Relaxed surfaces of Li4Mn11O24 (C2/m)

Miller indices refer to the conventional cell with roughly a = 9.8 Å, b = 17.1 Å, c = 5.8 Å, beta = 124.4°. A slab's termination, or an adsorbate's site, needn't be the most stable one. Unless it was free, the lattice is the bulk crystal's, which may come from another functional.

A (310) slab (16 Li, 44 Mn and 96 O atoms, net moment 132 μB), relaxed in r2SCAN+U with the first 58 atoms held:
156
Lattice="5.8861 0 0 2.8102 25.9915 0 0 0 24.9647" pbc="T T F"
O 5.298 18.489 10.591
O 3.958 5.526 10.717
Mn 2.677 4.076 10.805
Mn 4.129 17.113 10.828
O 1.44 2.662 10.906
Li 1.224 9.879 10.932
O 2.821 15.634 10.913
O 3.915 2.7 11.146
Mn 2.677 1.265 11.249
Mn 4.083 14.261 11.249
O 5.351 15.701 11.15
O 2.814 12.821 11.348
O 4.25 25.823 11.353
O 5.344 12.888 11.585
Li 6.941 18.643 11.566
O 6.725 25.861 11.593
Mn 4.036 11.41 11.671
Mn 5.488 24.447 11.693
O 4.207 22.997 11.782
O 2.867 10.033 11.908
O 5.369 10.051 12.02
Mn 4.036 8.651 12.106
Li 2.545 21.645 12.136
Mn 5.488 21.568 12.148
O 6.768 23.04 12.056
O 2.814 7.209 12.235
O 4.101 20.338 12.193
O 5.344 7.218 12.481
O 6.874 20.384 12.484
Mn 4.083 5.808 12.584
O 2.821 4.399 12.688
O 4.101 17.224 12.685
O 5.351 4.408 12.934
Li 2.545 15.963 13.033
Mn 5.488 16.04 13.021
O 6.874 17.27 12.976
O 2.796 1.566 13.149
Mn 4.129 2.966 13.063
O 4.207 14.568 13.113
O 5.298 1.583 13.261
O 6.768 14.611 13.387
Mn 4.129 0.207 13.498
Mn 5.488 13.161 13.476
O 4.25 11.747 13.576
Li 4.034 18.965 13.603
O 5.631 24.72 13.584
O 6.725 11.785 13.816
O 8.161 24.787 13.821
Mn 5.488 10.351 13.92
Mn 6.893 23.347 13.92
O 4.25 8.917 14.023
O 5.624 21.907 14.019
Li 1.055 1.737 14.237
O 6.725 8.955 14.263
Mn 6.847 20.495 14.341
O 8.154 21.974 14.256
Mn 5.488 7.541 14.364
O 4.207 6.091 14.452
O 2.383 15 7.143
O 6.101 12.209 7.254
Mn 1.517 13.495 7.309
O 7.189 24.909 7.381
O 2.634 12.109 7.618
O 4.051 25.024 7.649
O 7.347 22.338 7.675
Li 5.736 23.639 7.656
O 2.414 9.342 7.837
Mn 1.22 10.737 7.837
Mn 8.464 23.854 7.772
O 5.878 9.391 7.955
O 3.944 22.382 8.078
O 5.951 6.536 8.275
Mn 1.196 8.035 8.274
O 7.287 19.595 8.271
Mn 2.524 21.02 8.281
Li 4.24 0.487 8.393
O 6.009 3.733 8.529
O 2.513 6.627 8.493
O 3.82 19.612 8.517
Mn 1.211 5.193 8.639
Mn 2.493 18.242 8.741
Li 4.111 9.529 8.792
O 7.284 16.81 8.789
O 3.838 16.827 8.915
O 2.526 3.791 8.956
Mn 2.589 15.463 8.973
O 5.964 0.988 9.05
Mn 1.179 2.398 9.1
O 7.278 13.859 9.081
O 2.556 0.99 9.348
Li 5.587 12.613 9.325
O 3.954 13.926 9.387
Mn 4.063 25.55 9.368
Mn 2.724 12.474 9.509
O 1.282 11.248 9.565
O 2.822 24.111 9.591
O 4.071 11.273 9.821
O 5.356 24.13 9.81
Mn 4.108 22.707 9.899
O 1.272 8.129 10.078
O 2.805 21.324 10.084
Li 5.561 6.848 10.287
Mn 2.689 6.953 10.343
O 4.047 8.186 10.298
O 5.363 21.309 10.263
O 1.374 5.474 10.449
Mn 4.142 19.872 10.384
O 2.781 18.498 10.558
O 2.322 19.132 14.635
O 5.678 19.124 14.577
O 0.908 6.154 14.713
Mn 5.467 4.671 14.824
Mn 6.838 17.746 14.784
O 4.107 3.443 14.87
Li 2.593 4.771 14.857
O 5.615 16.31 14.906
O 1.001 3.504 15.106
O 2.286 16.303 15.097
O 4.073 0.323 15.338
Mn 6.869 14.913 15.271
O 5.621 13.487 15.36
O 0.995 0.338 15.643
O 2.268 13.512 15.58
Li 5.18 24.753 15.586
O 5.609 10.637 15.818
Mn 6.913 12.072 15.802
O 6.987 23.631 15.792
Mn 8.259 25.067 15.768
Mn 2.537 22.216 16.049
Mn 1.105 9.235 16.065
O 2.205 10.645 16.119
O 3.601 23.675 16.078
O 5.646 7.842 16.213
O 7.129 20.807 16.221
Li 3.888 2.045 16.325
Mn 1.075 6.453 16.518
Mn 2.559 19.416 16.462
O 3.644 20.89 16.526
O 2.168 7.906 16.633
O 5.647 5.048 16.672
O 7.138 18.022 16.651
Li 3.927 11.148 16.781
Mn 1.07 3.649 16.906
O 2.221 5.102 16.889
Mn 2.552 16.62 16.905
O 3.652 18.06 16.968
O 7.024 15.241 17.093
Mn 0.748 0.985 17.276
O 2.156 2.25 17.294
O 5.602 2.399 17.27
Mn 2.509 13.775 17.399
O 6.926 12.598 17.52
Li 5.237 13.997 17.516
O 3.618 15.295 17.503
O 8.365 25.615 17.557
O 3.788 12.722 17.787

A (100) slab (12 Li, 33 Mn and 72 O atoms, net moment 99 μB), relaxed in r2SCAN+U with the first 39 atoms held:
117
Lattice="5.8861 0 0 0 17.1154 0 0 0 25.5761" pbc="T T F"
Li 4.131 8.558 11.195
O 1.44 1.433 12.105
O 1.397 4.291 12.087
O 1.291 6.982 12.079
O 1.291 10.134 12.079
O 1.397 12.824 12.087
O 1.44 15.683 12.105
Mn 2.677 0 12.226
Mn 2.677 2.845 12.226
Li 5.62 5.682 12.226
Mn 2.677 5.76 12.226
Mn 2.677 11.356 12.226
Li 5.62 11.434 12.226
Mn 2.677 14.27 12.226
O 3.915 1.433 12.348
O 3.915 15.683 12.348
O 3.958 4.291 12.365
O 4.064 6.982 12.373
O 4.064 10.134 12.373
O 3.958 12.824 12.365
Li 1.224 8.558 13.257
O 2.796 0 14.149
O 2.821 2.87 14.136
O 2.814 5.717 14.127
O 2.814 11.399 14.127
O 2.821 14.245 14.136
Mn 4.036 7.161 14.225
O 2.867 8.558 14.244
Mn 4.036 9.954 14.225
O 5.298 0 14.263
Mn 4.129 1.396 14.283
Mn 4.083 4.279 14.254
Mn 4.083 12.837 14.254
Mn 4.129 15.719 14.283
O 5.351 2.841 14.381
O 5.344 5.687 14.371
O 5.369 8.558 14.358
O 5.344 11.428 14.371
O 5.351 14.274 14.381
Li 0.171 0 7.87
O 4.517 1.589 7.968
O 4.52 4.26 7.969
O 4.471 7.118 8.046
O 4.471 9.997 8.046
O 4.52 12.855 7.969
O 4.517 15.526 7.968
Li 2.983 2.866 8.164
Li 2.983 14.249 8.164
O 1.262 1.615 8.312
Mn 5.676 2.827 8.266
O 1.112 4.327 8.327
Mn 5.575 5.711 8.322
O 0.983 7.138 8.331
Mn 5.558 8.558 8.319
O 0.983 9.977 8.331
Mn 5.575 11.405 8.322
O 1.112 12.788 8.327
Mn 5.676 14.289 8.266
O 1.262 15.5 8.312
Li 4.1 0 9.106
O 0.06 0 10.049
Mn 1.244 1.405 10.143
O 0.014 2.864 10.096
O 5.871 5.686 10.148
O 5.871 11.429 10.148
O 0.014 14.251 10.096
Mn 1.244 15.71 10.143
Mn 1.3 4.293 10.182
Mn 1.315 7.165 10.218
O 2.479 8.558 10.191
O 5.833 8.558 10.162
Mn 1.315 9.951 10.218
Mn 1.3 12.823 10.182
O 2.553 0 10.299
O 2.549 2.878 10.311
O 2.545 5.734 10.319
O 2.545 11.381 10.319
O 2.549 14.237 10.311
Li 1.078 0 15.199
O 4.115 1.568 16.14
O 4.115 15.547 16.14
O 4.205 4.268 16.15
O 4.245 7.129 16.16
O 4.245 9.986 16.16
O 4.205 12.847 16.15
Mn 5.476 2.792 16.294
Mn 5.465 5.706 16.301
Mn 5.463 8.558 16.305
Mn 5.465 11.41 16.301
Mn 5.476 14.324 16.294
O 1.004 1.585 16.364
Li 2.604 2.893 16.387
O 0.89 4.278 16.434
O 0.867 7.121 16.423
O 0.867 9.994 16.423
O 0.89 12.837 16.434
Li 2.604 14.223 16.387
O 1.004 15.531 16.364
Li 4.066 0 17.432
Mn 1.08 1.38 18.16
O 5.639 2.806 18.167
O 5.61 5.706 18.157
O 5.631 8.558 18.157
O 5.61 11.409 18.157
O 5.639 14.31 18.167
Mn 1.08 15.735 18.16
O 2.294 0 18.252
Mn 1.044 4.268 18.27
Mn 1.066 7.128 18.266
Mn 1.066 9.988 18.266
Mn 1.044 12.847 18.27
O 5.768 0 18.391
O 2.194 2.879 18.405
O 2.194 14.237 18.405
O 2.104 5.696 18.648
O 2.121 8.558 18.637
O 2.104 11.42 18.648

A (40-1) slab (20 Li, 55 Mn and 120 O atoms, net moment 165 μB), relaxed in r2SCAN+U:
195
Lattice="13.0382 0 0 1.8044 12.9128 0 0 0 26.4131" pbc="T T F"
O 6.961 2.174 7.444
O 5.024 4.505 7.435
O 2.325 0.094 7.635
O 3.153 6.589 7.595
O 6.086 10.923 7.601
O 0.401 2.227 7.668
O 11.585 4.335 7.677
O 9.675 6.092 7.729
Li 9.717 4.195 7.791
O 7.439 8.617 7.792
O 14.23 8.585 7.784
O 10.386 12.804 7.808
O 12.21 10.615 7.902
Mn 6.596 3.855 8.201
Li 10.779 9.419 8.19
Mn 4.716 6.007 8.333
Mn 8.37 1.603 8.372
Mn 1.988 1.72 8.393
Mn 13.172 3.854 8.409
Mn 11.244 6.036 8.393
Mn 2.865 8.186 8.379
Mn 7.416 10.104 8.398
Mn 5.689 12.536 8.417
Mn 13.946 10.31 8.471
Mn 12.09 12.364 8.475
Li 8.161 6.913 8.66
O 13.9 12.128 8.756
O 10.232 1.321 8.975
O 3.799 1.415 9.022
O 1.933 3.541 9.004
O 8.393 3.479 8.961
O 6.561 5.682 8.984
O 13.151 5.735 9.032
O 11.358 7.812 9.043
O 4.677 7.867 9.016
O 2.758 10.048 9.003
O 9.163 10.176 9.006
O 7.481 12.2 9.094
Li 13.357 7.768 9.442
Li 9.471 12.113 9.478
O 1.508 1.309 10.148
O 4.282 5.641 10.12
O 2.408 7.787 10.118
O 13.583 9.724 10.143
O 5.197 12.088 10.143
O 7.985 1.267 10.154
O 12.708 3.501 10.162
O 10.862 5.624 10.155
O 6.998 9.896 10.168
O 11.475 12.084 10.151
O 6.146 3.45 10.258
O 8.941 7.767 10.256
Li 14.735 12.828 10.351
Mn 10.681 7.444 10.721
Mn 8.793 9.513 10.743
Mn 9.821 0.927 10.778
Mn 3.314 1.04 10.836
Mn 1.503 3.146 10.825
Mn 7.889 3.113 10.774
Mn 6.069 5.243 10.759
Mn 12.655 5.317 10.773
Mn 4.212 7.434 10.767
Mn 2.296 9.641 10.781
Mn 6.963 11.748 10.789
Li 12.146 10.566 11.18
O 3.209 2.781 11.32
O 5.054 0.628 11.44
O 9.704 2.75 11.417
O 1.375 4.932 11.42
O 7.812 4.889 11.387
O 5.932 7.055 11.391
O 12.512 7.092 11.398
O 4.088 9.247 11.429
O 10.595 9.254 11.386
O 8.694 11.358 11.412
O 11.538 0.784 11.465
O 2.378 11.343 11.482
Li 11.811 2.741 12.024
Li 4.331 11.325 12.079
O 2.808 0.361 12.498
O 0.752 2.759 12.491
O 12.123 4.862 12.546
O 9.316 0.532 12.584
O 7.45 2.677 12.599
O 5.551 4.831 12.595
O 3.687 7.011 12.587
O 10.265 7.019 12.582
O 8.351 9.144 12.587
O 1.823 9.158 12.574
O 6.433 11.297 12.571
O 12.983 11.299 12.718
Li 4.05 3.496 12.89
Mn 11.081 0.149 13.16
Mn 4.51 0.22 13.215
Mn 9.212 2.343 13.207
Mn 0.876 4.466 13.198
Mn 5.512 6.644 13.238
Mn 12.014 6.67 13.195
Mn 3.595 8.799 13.207
Mn 10.114 8.799 13.207
Mn 8.215 10.928 13.218
Mn 1.678 10.955 13.175
Mn 7.343 4.537 13.253
Li 1.336 1.19 13.523
O 7.246 6.3 13.695
O 10.974 2.009 13.814
O 9.109 4.154 13.829
O 13.796 6.302 13.843
O 5.368 8.44 13.839
O 11.878 8.455 13.826
O 3.504 10.588 13.826
O 9.964 10.579 13.831
O 14.678 12.768 13.818
O 4.634 1.927 13.922
O 2.578 4.325 13.915
O 8.105 12.737 13.867
Li 2.86 6.274 14.334
Li 6.613 1.945 14.39
O 6.887 3.902 14.948
O 4.813 6.256 14.931
O 8.72 1.936 14.996
O 13.371 4.058 14.973
O 11.535 6.24 15.001
O 9.634 8.345 15.027
O 3.102 8.352 14.984
O 7.717 10.507 15.015
O 14.297 10.543 15.022
O 5.816 12.667 14.993
O 12.417 12.71 15.026
O 2.178 1.905 15.093
Li 8.083 7.033 15.233
Mn 3.884 1.54 15.588
Mn 10.535 1.573 15.639
Mn 2.072 3.646 15.577
Mn 8.603 3.758 15.635
Mn 13.266 5.85 15.624
Mn 4.895 7.958 15.632
Mn 2.979 10.165 15.646
Mn 7.574 12.282 15.641
Mn 11.436 8.086 15.67
Mn 9.548 10.154 15.692
Mn 14.16 12.355 15.654
Li 5.494 4.771 16.062
O 12.278 1.236 16.155
O 13.231 7.703 16.245
O 11.288 9.832 16.157
O 5.716 1.185 16.251
O 3.879 3.377 16.265
O 10.44 3.419 16.259
O 1.994 5.511 16.27
O 8.754 5.515 16.262
O 6.646 7.874 16.27
O 4.783 9.812 16.295
O 2.909 11.958 16.293
O 9.367 11.975 16.258
Li 10.758 5.486 16.935
Li 6.872 9.831 16.972
O 12.748 5.399 17.319
O 3.453 1.145 17.409
O 1.587 3.271 17.391
O 8.193 3.365 17.438
O 11.066 7.422 17.408
O 4.433 7.551 17.41
O 2.514 9.732 17.397
O 8.871 9.787 17.37
O 7.078 11.863 17.381
O 13.668 11.917 17.429
O 10.031 1.207 17.452
O 6.329 5.471 17.657
Li 12.068 10.686 17.753
Mn 8.139 5.234 17.939
Mn 6.283 7.289 17.942
Mn 5.253 0.832 18.004
Mn 3.399 2.966 18.02
Mn 10.054 3.083 18.041
Mn 1.502 5.062 17.996
Mn 12.813 7.495 18.015
Mn 4.326 9.413 18.034
Mn 8.985 11.563 18.02
Mn 2.474 11.592 18.08
Mn 11.828 0.831 18.212
Li 9.45 8.18 18.223
O 8.019 6.984 18.511
Li 8.708 0.491 18.622
O 9.843 4.795 18.605
O 5.999 9.014 18.629
O 12.789 8.982 18.621
O 6.84 0.351 18.736
O 4.985 2.459 18.745
O 10.554 11.507 18.684
O 3.061 4.592 18.778
O 1.105 6.676 18.813
O 4.038 11.009 18.818
O 0.362 0.181 18.978
O 11.464 2.512 18.969

A (24-1) slab (16 Li, 44 Mn and 96 O atoms, net moment 132 μB), relaxed in r2SCAN+U with the first 69 atoms held:
156
Lattice="10.1797 0 0 2.0241 12.6968 0 0 0 28.192" pbc="T T F"
O 1.876 3.038 11.41
O 6.969 3.05 11.439
Li 10.259 7.105 11.585
O 7.519 9.248 11.569
O 2.499 9.444 11.585
Mn 2.55 4.867 11.737
Mn 7.63 4.787 11.81
Li 3.557 11.171 11.769
O 2.648 0.328 11.96
O 7.738 0.344 11.978
O 3.272 6.488 12.149
O 8.329 6.572 12.072
Mn 3.311 2.118 12.284
Mn 8.401 2.15 12.319
O 9.122 3.855 12.417
O 10.526 10.344 12.476
O 5.433 10.372 12.49
O 3.962 3.853 12.613
Mn 6.102 12.116 12.805
Mn 11.192 12.116 12.805
O 6.217 7.683 12.997
O 4.746 1.164 13.12
O 9.833 1.192 13.134
O 11.238 7.681 13.193
Mn 1.778 9.386 13.292
Mn 6.868 9.418 13.327
O 1.851 4.964 13.539
O 6.908 5.048 13.462
O 2.442 11.192 13.632
O 7.531 11.208 13.651
Li 6.623 0.365 13.842
Mn 2.55 6.749 13.8
Mn 7.63 6.669 13.873
O 7.681 2.092 14.026
O 2.66 2.288 14.041
Li 10.101 4.431 14.025
O 3.21 8.486 14.171
O 8.303 8.498 14.2
Mn 3.311 4.036 14.386
O 5.436 12.282 14.6
O 10.523 12.271 14.571
Li 6.702 3.64 14.746
O 3.962 5.784 14.73
O 9.122 5.979 14.746
Mn 9.173 1.402 14.898
Li 10.18 7.706 14.93
Mn 4.073 1.322 14.971
O 6.205 9.577 15.139
O 11.295 9.56 15.121
O 4.772 3.107 15.233
O 9.895 3.023 15.31
Mn 11.958 11.35 15.445
Mn 6.868 11.382 15.48
O 5.565 0.391 15.578
O 6.969 6.88 15.637
O 1.876 6.908 15.651
O 0.405 0.388 15.774
Mn 2.545 8.652 15.966
Mn 7.635 8.652 15.966
O 2.66 4.219 16.158
O 3.214 10.396 16.281
O 8.3 10.424 16.295
O 7.681 4.216 16.354
Mn 8.401 5.922 16.453
Mn 3.311 5.953 16.488
O 3.351 1.584 16.623
O 8.474 1.5 16.7
O 3.975 7.744 16.812
O 9.064 7.727 16.793
O 2.298 0.607 6.267
Mn 2.907 1.075 7.632
O 4.7 8.867 7.736
Li 3.937 7.154 7.795
O 3.396 2.707 7.917
O 5.625 6.497 8.175
O 10.619 6.555 8.291
O 4.135 0.142 8.442
Mn 6.043 8.292 8.628
Li 3.677 10.231 8.567
Li 5.245 2.134 8.807
O 6.299 3.809 8.768
O 1.064 3.813 8.915
Mn 11.318 8.151 8.854
O 1.852 9.817 8.96
O 6.839 9.944 9.028
O 7.102 1.247 9.119
O 1.932 1.093 9.17
Mn 1.601 5.528 9.202
Mn 6.781 5.549 9.186
O 2.6 7.179 9.202
Li 8.105 11.409 9.216
O 7.545 7.285 9.492
Mn 2.516 2.937 9.601
Mn 7.573 2.88 9.702
O 9.887 11.229 9.73
O 3.176 4.65 9.95
Mn 8.47 0.23 10.047
O 8.292 4.641 9.981
O 4.605 11.138 10.023
Mn 3.308 0.14 10.148
O 10.426 8.534 10.289
O 5.403 8.395 10.382
O 3.966 1.933 10.476
O 9.089 2.035 10.481
Mn 6.086 10.188 10.647
Mn 11.202 10.227 10.625
Li 10.15 3.743 10.685
O 1.027 5.565 10.905
O 6.183 5.747 10.904
Li 3.466 7.909 10.897
O 6.777 11.933 10.969
O 11.924 11.959 11.04
Mn 6.899 7.494 11.229
Mn 9.147 3.27 16.924
Mn 4.06 3.197 17.041
Li 6.585 0.975 17.176
Li 5.211 9.568 17.195
O 6.141 11.35 17.172
O 11.335 11.492 17.248
O 9.883 5.011 17.274
O 4.75 5.056 17.383
Mn 9.986 0.523 17.629
O 1.902 8.824 17.743
O 6.969 8.829 17.723
O 0.415 2.338 17.887
O 5.6 2.55 17.864
Li 3.119 0.18 18.008
Mn 2.67 10.573 18.027
Mn 7.62 10.654 18.036
Li 6.648 4.334 18.191
O 2.629 6.118 18.236
O 7.806 6.084 18.311
O 3.266 12.253 18.307
O 8.405 12.264 18.473
Mn 3.369 7.85 18.57
Mn 8.436 7.849 18.712
O 3.415 3.402 18.784
O 8.468 3.5 18.763
O 3.974 9.587 18.815
Mn 9.398 5.261 19.045
O 9.033 9.661 18.99
Mn 4.108 5.172 19.11
O 9.387 0.844 19.366
O 9.876 6.91 19.403
O 4.17 0.82 19.52
Mn 9.806 2.555 19.501
Mn 4.97 2.472 19.564
O 4.501 6.907 19.572
O 6.84 10.808 19.754
O 5.423 4.276 19.928
O 10.432 4.166 20.069
Mn 7.682 12.6 20.094
O 6.277 1.567 20.416
O 7.784 8.153 20.407
Mn 8.17 9.896 20.571
O 8.635 11.459 21.267

A (11-1) slab (8 Li, 22 Mn and 48 O atoms, net moment 66 μB), relaxed in r2SCAN+U with the first 29 atoms held:
78
Lattice="8.115 0 0 -3.9612 9.0491 0 0 0 25.9703" pbc="T T F"
O 1.808 1.691 10.877
Li 0.982 7.598 11.189
O 6.123 4.515 11.42
O 4.138 9.045 11.389
Mn -0.096 4.491 11.622
Mn -2.05 8.92 11.639
O 3.763 0.03 11.729
O 1.799 4.385 11.796
O -2.107 7.22 12.289
O 0.001 2.685 12.359
Mn 1.884 2.612 12.531
O 3.768 2.54 12.703
O 1.915 7.054 12.773
O 1.97 0.839 13.267
O 0.005 5.195 13.334
Mn 3.865 0.734 13.441
Mn 1.857 5.354 13.424
O 5.76 0.71 13.643
O 3.784 5.229 13.674
Li -1.174 6.676 13.873
O 1.961 3.533 14.185
Mn 1.857 7.995 14.331
Li -0.193 3.461 14.378
Mn 3.865 3.49 14.388
O 0.005 8.175 14.358
O 5.769 3.399 14.575
O 3.784 7.939 14.605
O 3.962 1.705 15.133
O 1.947 6.24 15.141
O 3.986 4.405 7.206
O 2.194 8.842 7.24
Mn 4.115 2.756 7.851
O 0.254 7.076 7.91
Mn 1.886 7.3 8.02
O 6.084 2.637 8.063
O 3.954 7.161 8.106
Li -0.86 8.502 8.528
O 4.18 1.023 8.62
O 2.163 5.601 8.644
Mn 6.052 0.901 8.74
Mn 3.985 5.398 8.76
Li 0.238 5.313 8.91
O -0.156 0.812 9.035
O -2.143 5.313 9.012
O 4.158 3.639 9.63
O 2.119 8.186 9.614
Mn 6.041 3.599 9.733
Mn 4.072 8.072 9.746
O -0.173 3.523 9.933
O -2.137 8.039 9.911
O 6.105 1.815 10.451
O 4.148 6.363 10.458
Mn -0.097 1.732 10.679
Li 3.993 1.798 10.675
O -0.189 6.096 10.713
Mn -2.06 6.267 10.718
Mn 5.858 1.659 15.317
Mn 3.899 6.188 15.321
O -0.411 1.552 15.437
O -2.334 6.111 15.492
O 3.949 4.426 16.029
O 1.937 8.946 16.047
Li -0.375 8.925 16.113
Mn 3.82 8.881 16.21
Mn 5.87 4.38 16.312
O -0.385 4.215 16.417
Li 0.646 5.787 16.531
O -2.393 8.938 16.579
O 3.996 7.136 16.943
O 5.878 2.61 16.982
O -0.52 7.219 17.034
Mn -0.348 2.586 17.373
Mn -2.151 6.995 17.35
O 7.675 0.704 17.935
O -2.301 5.356 17.903
O 1.348 2.344 18.18
Mn 1.326 0.579 18.251
O -2.276 7.978 18.871

A (40-1) slab (20 Li, 55 Mn and 120 O atoms, net moment 165 μB), relaxed in r2SCAN+U with the first 75 atoms held:
195
Lattice="13.0382 0 0 1.8044 12.9128 0 0 0 25.9052" pbc="T T F"
O 0.485 0.422 10.782
O 7.017 0.417 10.926
O 5.117 2.552 10.893
O 11.659 2.566 10.911
O 3.236 4.714 10.893
O 9.789 4.711 10.899
O 1.384 6.892 10.926
O 7.926 6.895 10.898
O 6.021 9.042 10.899
O 4.154 11.191 10.911
O 12.726 8.983 10.977
O 10.657 11.361 10.977
Li 9.116 0.399 11.485
Li 1.657 8.973 11.485
O 11.085 0.389 11.993
O 9.389 2.48 12.044
O 3.756 8.955 12.044
O 1.92 10.924 11.993
O 4.752 0.33 12.071
O 2.847 2.477 12.073
O 0.984 4.661 12.071
O 7.537 4.658 12.078
O 5.656 6.82 12.078
O 12.152 6.806 12.06
O 8.423 11.093 12.06
O 10.287 8.95 12.189
Li 1.308 1.138 12.359
Mn 11.19 2.1 12.699
Mn 4.638 2.184 12.744
Mn 2.805 4.291 12.744
Mn 9.277 4.299 12.699
Mn 7.409 6.446 12.699
Mn 13.928 6.446 12.699
Mn 5.542 8.592 12.699
Mn 12.014 8.601 12.653
Mn 10.181 10.708 12.653
Mn 3.629 10.791 12.699
Mn 8.311 12.902 12.699
Li 13.511 11.754 13.039
O 4.531 3.942 13.208
O 6.396 1.798 13.337
O 2.666 6.085 13.337
O 9.162 6.072 13.319
O 7.282 8.234 13.319
O 13.834 8.231 13.326
O 11.972 10.415 13.324
O 10.066 12.562 13.326
O 12.899 1.968 13.404
O 11.063 3.937 13.353
O 5.43 10.412 13.353
O 3.734 12.502 13.404
Li 13.161 3.919 13.912
Li 5.703 12.492 13.912
O 4.161 1.531 14.42
O 2.092 3.909 14.42
O 10.664 1.7 14.487
O 8.798 3.849 14.498
O 6.893 5.997 14.5
O 13.435 6 14.471
O 5.03 8.18 14.498
O 11.583 8.178 14.505
O 3.16 10.326 14.487
O 9.702 10.339 14.505
O 7.801 12.475 14.471
O 14.333 12.47 14.616
Li 5.353 4.657 14.785
Mn 12.422 1.315 15.08
Mn 5.87 1.398 15.125
Mn 10.553 3.509 15.125
Mn 2.197 5.62 15.125
Mn 13.322 7.819 15.125
Mn 4.936 9.966 15.125
Mn 11.455 9.966 15.125
Mn 3.021 12.12 15.08
Mn 9.588 12.112 15.125
O 8.861 1.997 7.14
O 2.428 2.112 7.062
O 6.958 3.928 7.148
O 13.577 4.25 7.075
O 4.853 6.347 7.148
O 3.205 8.499 7.14
O 6.089 12.858 7.075
O 14.359 10.594 7.168
O 12.479 12.754 7.168
O 11.572 6.24 7.255
O 7.781 10.598 7.255
O 9.536 8.296 7.383
Li 8.095 7.042 7.682
Mn 3.964 1.539 7.841
Mn 2.073 3.713 7.841
Mn 10.407 1.478 7.904
Mn 8.41 3.609 7.862
Mn 13.236 5.868 7.858
Mn 4.739 7.83 7.862
Mn 2.904 10.102 7.904
Mn 14.068 12.239 7.889
Mn 7.643 12.296 7.858
Mn 11.262 7.967 7.955
Mn 9.449 10.051 7.955
Li 5.432 4.725 8.105
O 11.237 9.776 8.269
O 5.766 1.225 8.52
O 12.215 1.164 8.492
O 10.379 3.346 8.525
O 3.917 3.408 8.507
O 8.663 5.405 8.527
O 2.011 5.541 8.52
O 13.111 7.698 8.499
O 6.552 7.832 8.527
O 4.751 9.816 8.525
O 2.843 11.937 8.492
O 9.439 11.92 8.499
Li 10.635 5.346 8.865
Li 6.766 9.793 8.865
O 3.495 1.147 9.591
O 1.619 3.302 9.591
O 12.766 5.431 9.586
O 10.888 7.363 9.617
O 8.799 9.764 9.617
O 7.146 11.891 9.586
O 9.962 1.118 9.668
O 8.094 3.251 9.655
O 4.34 7.566 9.655
O 2.486 9.711 9.668
O 13.618 11.847 9.661
O 6.241 5.43 9.752
Li 12.066 10.497 9.861
Mn 7.971 5.078 10.213
Mn 6.132 7.192 10.213
Mn 5.259 0.79 10.263
Mn 11.807 0.777 10.31
Mn 9.898 2.938 10.266
Mn 3.394 2.952 10.264
Mn 1.51 5.099 10.263
Mn 12.627 7.284 10.27
Mn 4.28 9.396 10.266
Mn 8.962 11.497 10.27
Mn 2.404 11.586 10.31
Li 9.427 8.202 10.66
Mn 8.681 5.711 15.174
Mn 6.858 7.807 15.174
Li 2.781 2.419 15.549
O 8.582 7.467 15.644
O 7.703 1.048 15.743
O 1.212 1.054 15.732
O 12.344 3.19 15.727
O 2.104 7.484 15.743
O 13.244 9.603 15.691
O 4.868 11.784 15.727
O 11.344 11.788 15.691
O 6.022 3.143 15.755
O 10.468 5.314 15.752
O 3.946 5.529 15.755
O 6.712 9.631 15.752
Li 8.015 3.143 16.382
Li 4.222 7.503 16.382
O 8.23 5.073 16.849
O 6.164 7.449 16.849
O 5.459 1.006 16.928
O 11.993 0.965 16.912
O 10.07 3.053 16.866
O 1.752 5.267 16.928
O 12.9 7.395 16.946
O 4.417 9.551 16.866
O 11.001 9.571 16.933
O 2.615 11.744 16.912
O 9.109 11.752 16.946
O 3.614 3.144 17.145
Mn 5.415 2.877 17.436
Mn 3.599 4.965 17.436
Li 9.308 8.098 17.395
Mn 0.767 0.667 17.498
Mn 7.321 0.719 17.517
Mn 11.936 2.795 17.487
Mn 9.998 4.966 17.509
Mn 1.726 7.151 17.517
Mn 6.302 9.214 17.509
Mn 4.42 11.434 17.487
Mn 12.837 9.286 17.613
Mn 10.973 11.428 17.613
Li 6.732 5.857 17.711
O 5.317 4.626 18.012
O 7.121 2.42 18.093
O 3.382 6.718 18.093
O 2.362 0.155 18.218
O 0.481 2.317 18.218
O 11.654 4.426 18.226
Li 11.966 6.274 18.182
O 10.099 6.511 18.226
O 7.845 9.101 18.226
O 5.996 10.93 18.226
Li 7.87 10.982 18.182
O 8.794 0.169 18.37
O 1.384 8.686 18.37
O 12.467 10.846 18.467
